Relaxed structures from a DFT study of CH3C(CH)CH adsorbed on Mo(321)

They can include metastable forms and reference structures, such as a clean host or a free molecule. Learned potentials proposed many of the starting structures, and made any amorphous part.

A slab (C4H5Mo66), relaxed in rev-vdW-DF2 with the first 30 atoms held:
75
Lattice="9.9571 0 0 -1.9914 11.1768 0 0 0 25" pbc="T T F"
Mo 0 0 6
Mo 7.966 1.863 6
Mo 5.974 3.726 6
Mo 3.983 5.588 6
Mo 1.991 7.451 6
Mo 0 9.314 6
Mo 2.987 0.532 6.841
Mo 0.996 2.395 6.841
Mo 8.961 4.258 6.841
Mo 6.97 6.121 6.841
Mo 4.978 7.983 6.841
Mo 2.987 9.846 6.841
Mo 5.974 1.065 7.683
Mo 3.983 2.927 7.683
Mo 1.991 4.79 7.683
Mo 0 6.653 7.683
Mo 7.966 8.516 7.683
Mo 5.974 10.379 7.683
Mo 8.961 1.597 8.525
Mo 6.97 3.46 8.525
Mo 4.978 5.322 8.525
Mo 2.987 7.185 8.525
Mo 0.996 9.048 8.525
Mo -0.996 10.911 8.525
Mo 3.983 0.266 9.366
Mo 1.991 2.129 9.366
Mo 0 3.992 9.366
Mo 7.966 5.854 9.366
Mo 5.974 7.717 9.366
Mo 3.983 9.58 9.366
Mo 6.994 0.795 10.211
Mo 5 2.658 10.213
Mo 3.01 4.522 10.211
Mo 1.016 6.379 10.21
Mo -0.987 8.25 10.228
Mo 7.001 10.096 10.236
Mo 0.038 1.291 11.066
Mo 8.007 3.167 11.06
Mo 6.012 5.033 11.075
Mo 4.02 6.893 11.065
Mo 2.026 8.755 11.059
Mo 0.031 10.611 11.066
Mo 3.018 1.846 11.888
Mo 1.041 3.709 11.901
Mo -0.954 5.566 11.897
Mo 6.987 7.44 11.932
Mo 4.981 9.314 11.886
Mo 3.009 11.166 11.894
Mo 0.084 7.952 12.746
Mo 7.999 0.523 12.757
Mo 5.99 2.393 12.76
Mo 4.023 4.268 12.772
Mo 2.045 6.108 12.757
Mo 7.981 9.8 12.916
Mo 0.979 1.081 13.464
Mo 8.943 2.931 13.469
Mo 6.978 4.717 13.479
Mo 5.012 6.685 13.543
Mo 2.957 8.542 13.467
Mo 0.979 10.413 13.461
Mo 3.937 1.596 14.209
Mo 1.99 3.425 14.209
Mo -0.052 5.333 14.233
Mo 8.023 7.062 14.262
Mo 5.733 9.206 14.336
Mo 3.945 10.926 14.254
C 7.792 9.103 15.124
C 6.062 7.294 15.418
H -1.466 9.749 15.664
C 7.032 8.214 15.999
H 5.535 6.67 16.158
C 7.218 8.277 17.5
H 8.206 8.684 17.754
H 7.122 7.276 17.945
H 6.453 8.925 17.955

A slab (C4H5Mo66), relaxed in rev-vdW-DF2 with the first 30 atoms held:
75
Lattice="9.9571 0 0 -1.9914 11.1768 0 0 0 25" pbc="T T F"
Mo 0 0 6
Mo 7.966 1.863 6
Mo 5.974 3.726 6
Mo 3.983 5.588 6
Mo 1.991 7.451 6
Mo 0 9.314 6
Mo 2.987 0.532 6.841
Mo 0.996 2.395 6.841
Mo 8.961 4.258 6.841
Mo 6.97 6.121 6.841
Mo 4.978 7.983 6.841
Mo 2.987 9.846 6.841
Mo 5.974 1.065 7.683
Mo 3.983 2.927 7.683
Mo 1.991 4.79 7.683
Mo 0 6.653 7.683
Mo 7.966 8.516 7.683
Mo 5.974 10.379 7.683
Mo 8.961 1.597 8.525
Mo 6.97 3.46 8.525
Mo 4.978 5.322 8.525
Mo 2.987 7.185 8.525
Mo 0.996 9.048 8.525
Mo -0.996 10.911 8.525
Mo 3.983 0.266 9.366
Mo 1.991 2.129 9.366
Mo 0 3.992 9.366
Mo 7.966 5.854 9.366
Mo 5.974 7.717 9.366
Mo 3.983 9.58 9.366
Mo 6.979 0.787 10.181
Mo 4.999 2.65 10.223
Mo 3.011 4.518 10.216
Mo 1.019 6.374 10.215
Mo -0.975 8.247 10.201
Mo 6.979 10.111 10.197
Mo 0.039 1.293 11.085
Mo 7.999 3.165 11.067
Mo 6.016 5.035 11.068
Mo 4.026 6.898 11.072
Mo 2.042 8.754 11.064
Mo 0.042 10.636 11.084
Mo 3.024 1.846 11.906
Mo 1.031 3.672 11.922
Mo -0.95 5.577 11.891
Mo 7.012 7.417 11.9
Mo 5.037 9.297 11.91
Mo 3.033 11.154 11.918
Mo 8.012 9.796 12.75
Mo 7.968 0.542 12.755
Mo 5.977 2.399 12.754
Mo 4.014 4.26 12.786
Mo 2.03 6.096 12.77
Mo 0.062 7.957 12.755
Mo 8.922 3.036 13.514
Mo 6.949 4.821 13.497
Mo 4.956 6.7 13.496
Mo 3.004 8.524 13.501
Mo 1.035 10.38 13.47
Mo 0.89 1.004 13.659
Mo 3.93 1.6 14.21
Mo 1.972 3.427 14.226
Mo -0.006 5.333 14.232
Mo 7.964 7.122 14.216
Mo 3.984 10.888 14.231
Mo 6.029 9.076 14.255
C 8.786 1.134 14.709
C -1.823 10.263 14.896
H 8.389 2.002 15.322
C 9.606 0.268 15.514
H -1.131 9.698 15.543
C -0.071 0.593 16.96
H -0.065 1.679 17.131
H 0.894 0.176 17.282
H 9.098 0.156 17.598

A slab (C4H5Mo66), relaxed in rev-vdW-DF2 with the first 30 atoms held:
75
Lattice="9.9571 0 0 -1.9914 11.1768 0 0 0 25" pbc="T T F"
Mo 0 0 6
Mo 7.966 1.863 6
Mo 5.974 3.726 6
Mo 3.983 5.588 6
Mo 1.991 7.451 6
Mo 0 9.314 6
Mo 2.987 0.532 6.841
Mo 0.996 2.395 6.841
Mo 8.961 4.258 6.841
Mo 6.97 6.121 6.841
Mo 4.978 7.983 6.841
Mo 2.987 9.846 6.841
Mo 5.974 1.065 7.683
Mo 3.983 2.927 7.683
Mo 1.991 4.79 7.683
Mo 0 6.653 7.683
Mo 7.966 8.516 7.683
Mo 5.974 10.379 7.683
Mo 8.961 1.597 8.525
Mo 6.97 3.46 8.525
Mo 4.978 5.322 8.525
Mo 2.987 7.185 8.525
Mo 0.996 9.048 8.525
Mo -0.996 10.911 8.525
Mo 3.983 0.266 9.366
Mo 1.991 2.129 9.366
Mo 0 3.992 9.366
Mo 7.966 5.854 9.366
Mo 5.974 7.717 9.366
Mo 3.983 9.58 9.366
Mo 6.988 0.788 10.209
Mo 4.995 2.657 10.213
Mo 3.003 4.517 10.224
Mo 1.016 6.374 10.223
Mo -0.969 8.241 10.211
Mo 6.99 10.097 10.212
Mo 6 5.031 11.049
Mo 0.038 1.312 11.063
Mo 7.993 3.175 11.065
Mo 4.019 6.879 11.06
Mo 2.043 8.751 11.075
Mo 0.043 10.619 11.068
Mo 3.022 1.833 11.907
Mo 1.035 3.711 11.916
Mo -0.961 5.581 11.92
Mo 6.997 7.426 11.913
Mo 5.006 9.274 11.909
Mo 3.028 11.154 11.895
Mo 7.986 0.524 12.754
Mo 5.991 2.393 12.774
Mo 4.009 4.239 12.757
Mo 2.063 6.104 12.789
Mo 0.073 7.957 12.779
Mo 7.989 9.853 12.758
Mo 0.958 1.079 13.492
Mo 8.945 2.887 13.463
Mo 6.947 4.76 13.54
Mo 2.996 8.547 13.484
Mo 0.961 10.404 13.489
Mo 5.034 6.641 13.596
Mo 3.954 1.555 14.218
Mo 1.954 3.442 14.207
Mo 8.03 7.308 14.241
Mo 3.969 10.908 14.212
Mo -0.123 5.297 14.259
Mo 5.975 9.104 14.263
C 7.881 5.436 15.397
C 6.077 7.286 15.447
C 6.454 5.842 15.619
H 8.277 4.814 16.223
H 5.59 7.693 16.356
H 5.888 4.01 16.636
H 4.625 5.27 16.635
C 5.708 5.093 16.714
H 6.044 5.434 17.71

A slab (C4H5Mo66), relaxed in rev-vdW-DF2 with the first 30 atoms held:
75
Lattice="9.9571 0 0 -1.9914 11.1768 0 0 0 25" pbc="T T F"
Mo 0 0 6
Mo 7.966 1.863 6
Mo 5.974 3.726 6
Mo 3.983 5.588 6
Mo 1.991 7.451 6
Mo 0 9.314 6
Mo 2.987 0.532 6.841
Mo 0.996 2.395 6.841
Mo 8.961 4.258 6.841
Mo 6.97 6.121 6.841
Mo 4.978 7.983 6.841
Mo 2.987 9.846 6.841
Mo 5.974 1.065 7.683
Mo 3.983 2.927 7.683
Mo 1.991 4.79 7.683
Mo 0 6.653 7.683
Mo 7.966 8.516 7.683
Mo 5.974 10.379 7.683
Mo 8.961 1.597 8.525
Mo 6.97 3.46 8.525
Mo 4.978 5.322 8.525
Mo 2.987 7.185 8.525
Mo 0.996 9.048 8.525
Mo -0.996 10.911 8.525
Mo 3.983 0.266 9.366
Mo 1.991 2.129 9.366
Mo 0 3.992 9.366
Mo 7.966 5.854 9.366
Mo 5.974 7.717 9.366
Mo 3.983 9.58 9.366
Mo 6.986 0.785 10.207
Mo 4.986 2.656 10.197
Mo 3.002 4.52 10.179
Mo 1.017 6.381 10.22
Mo -0.973 8.245 10.222
Mo 6.993 10.1 10.219
Mo 8.012 3.169 11.05
Mo 0.05 1.298 11.064
Mo 6.018 5.021 11.074
Mo 4.018 6.887 11.068
Mo 2.03 8.762 11.073
Mo 0.049 10.624 11.085
Mo 3.036 1.867 11.919
Mo 1.015 3.718 11.891
Mo -0.974 5.574 11.91
Mo 7.006 7.411 11.911
Mo 5.015 9.274 11.903
Mo 3.023 11.157 11.93
Mo 6.045 2.387 12.73
Mo 3.98 4.274 12.749
Mo 8.018 0.489 12.764
Mo 1.983 6.114 12.758
Mo 0.02 7.996 12.782
Mo 7.991 9.822 12.777
Mo 1.017 1.084 13.494
Mo 8.973 2.925 13.457
Mo 6.934 4.746 13.546
Mo 4.937 6.657 13.501
Mo 2.963 8.534 13.488
Mo 0.983 10.43 13.505
Mo 1.849 3.492 14.249
Mo -0.043 5.306 14.243
Mo 7.947 7.14 14.224
Mo 5.947 8.99 14.226
Mo 3.99 10.847 14.227
Mo 4.095 1.736 14.301
C 6.141 2.892 14.88
C 3.934 3.977 14.947
H 6.907 2.404 15.506
C 5.056 3.431 15.648
H 3.221 4.509 15.64
C 5.112 3.458 17.155
H 5.694 2.612 17.549
H 5.609 4.386 17.486
H 4.107 3.439 17.599

A slab (C4H5Mo66), relaxed in rev-vdW-DF2 with the first 30 atoms held:
75
Lattice="9.9571 0 0 -1.9914 11.1768 0 0 0 25" pbc="T T F"
Mo 0 0 6
Mo 7.966 1.863 6
Mo 5.974 3.726 6
Mo 3.983 5.588 6
Mo 1.991 7.451 6
Mo 0 9.314 6
Mo 2.987 0.532 6.841
Mo 0.996 2.395 6.841
Mo 8.961 4.258 6.841
Mo 6.97 6.121 6.841
Mo 4.978 7.983 6.841
Mo 2.987 9.846 6.841
Mo 5.974 1.065 7.683
Mo 3.983 2.927 7.683
Mo 1.991 4.79 7.683
Mo 0 6.653 7.683
Mo 7.966 8.516 7.683
Mo 5.974 10.379 7.683
Mo 8.961 1.597 8.525
Mo 6.97 3.46 8.525
Mo 4.978 5.322 8.525
Mo 2.987 7.185 8.525
Mo 0.996 9.048 8.525
Mo -0.996 10.911 8.525
Mo 3.983 0.266 9.366
Mo 1.991 2.129 9.366
Mo 0 3.992 9.366
Mo 7.966 5.854 9.366
Mo 5.974 7.717 9.366
Mo 3.983 9.58 9.366
Mo 6.981 0.787 10.209
Mo 4.995 2.649 10.219
Mo 3.007 4.509 10.218
Mo 1.02 6.382 10.213
Mo -0.968 8.246 10.217
Mo 6.994 10.105 10.219
Mo 0.018 1.316 11.034
Mo 7.999 3.174 11.068
Mo 6.008 5.031 11.072
Mo 4.027 6.891 11.065
Mo 2.029 8.768 11.089
Mo 0.04 10.623 11.07
Mo 3.012 1.829 11.92
Mo 1.028 3.715 11.905
Mo -0.954 5.571 11.898
Mo 7.016 7.419 11.903
Mo 5.025 9.284 11.905
Mo 3.01 11.17 11.929
Mo 8.031 0.531 12.74
Mo 7.992 9.834 12.744
Mo 6.028 2.375 12.783
Mo 4.003 4.221 12.79
Mo 2.025 6.104 12.772
Mo 0.041 8.004 12.785
Mo 0.98 1.119 13.472
Mo 8.942 2.981 13.483
Mo 6.923 4.808 13.494
Mo 4.96 6.651 13.488
Mo 3.006 8.467 13.475
Mo 0.968 10.326 13.651
Mo -0.024 5.316 14.222
Mo 7.957 7.158 14.213
Mo 5.968 9.042 14.209
Mo 4.007 10.874 14.21
Mo 3.938 1.646 14.31
Mo 1.969 3.528 14.251
C 2.04 0.551 15.218
C 2.301 10.909 15.496
H 1.024 0.648 15.685
C 0.977 10.994 16.009
H 3.018 10.375 16.176
C 0.59 10.404 17.341
H -0.483 10.166 17.368
H 1.163 9.487 17.54
H 0.801 11.121 18.152
